Relaxed structures: Li3TaS4

In Li3TaS4, every S atom was replaced by Se or Te. Each began in the structure of Li3TaS4, and the atoms and the lattice relaxed within its symmetry.

Li3TaS4 (P-43m), relaxed in HSE06 (VASP):
{"group": "P-43m", "cell": {"a": 6.088}, "sites": [["Li", "3c", 0, 0.5, 0.5], ["S", "4e", 0.2855, 0.2855, 0.2855], ["Ta", "1b", 0.5, 0.5, 0.5]]}

Li3TaS4 (P-43m), relaxed in rSCAN (GPAW):
{"group": "P-43m", "cell": {"a": 6.084}, "sites": [["Li", "3c", 0, 0.5, 0.5], ["S", "4e", 0.2848, 0.2848, 0.2848], ["Ta", "1b", 0.5, 0.5, 0.5]]}

Li3TaSe4 (P-43m), relaxed in rSCAN (GPAW):
{"group": "P-43m", "cell": {"a": 6.287}, "sites": [["Li", "3c", 0, 0.5, 0.5], ["Se", "4e", 0.2799, 0.2799, 0.2799], ["Ta", "1b", 0.5, 0.5, 0.5]]}

Li3TaTe4 (P-43m), relaxed in rSCAN (GPAW):
{"group": "P-43m", "cell": {"a": 6.658}, "sites": [["Li", "3c", 0, 0.5, 0.5], ["Ta", "1b", 0.5, 0.5, 0.5], ["Te", "4e", 0.273, 0.273, 0.273]]}

Li3TaSe4 (P-43m), held on the lattice of Li3TaS4, relaxed in HSE06 (VASP):
{"group": "P-43m", "cell": {"a": 6.088}, "sites": [["Li", "3c", 0, 0.5, 0.5], ["Se", "4e", 0.2734, 0.2734, 0.2734], ["Ta", "1b", 0.5, 0.5, 0.5]]}

Li3TaSe4 (P-43m), held on the lattice of Li3TaS4, relaxed in PBEsol (Quantum ESPRESSO):
{"group": "P-43m", "cell": {"a": 6.02}, "sites": [["Li", "3c", 0, 0.5, 0.5], ["Se", "4e", 0.2703, 0.2703, 0.2703], ["Ta", "1b", 0.5, 0.5, 0.5]]}

Li3TaSe4 (P-43m), held on the lattice of Li3TaS4, relaxed in r2SCAN (VASP):
{"group": "P-43m", "cell": {"a": 6.059}, "sites": [["Li", "3c", 0, 0.5, 0.5], ["Se", "4e", 0.2715, 0.2715, 0.2715], ["Ta", "1b", 0.5, 0.5, 0.5]]}

Li3TaSe4 (P-43m), held on the lattice of Li3TaS4, relaxed in rSCAN (GPAW):
{"group": "P-43m", "cell": {"a": 6.084}, "sites": [["Li", "3c", 0, 0.5, 0.5], ["Se", "4e", 0.2727, 0.2727, 0.2727], ["Ta", "1b", 0.5, 0.5, 0.5]]}
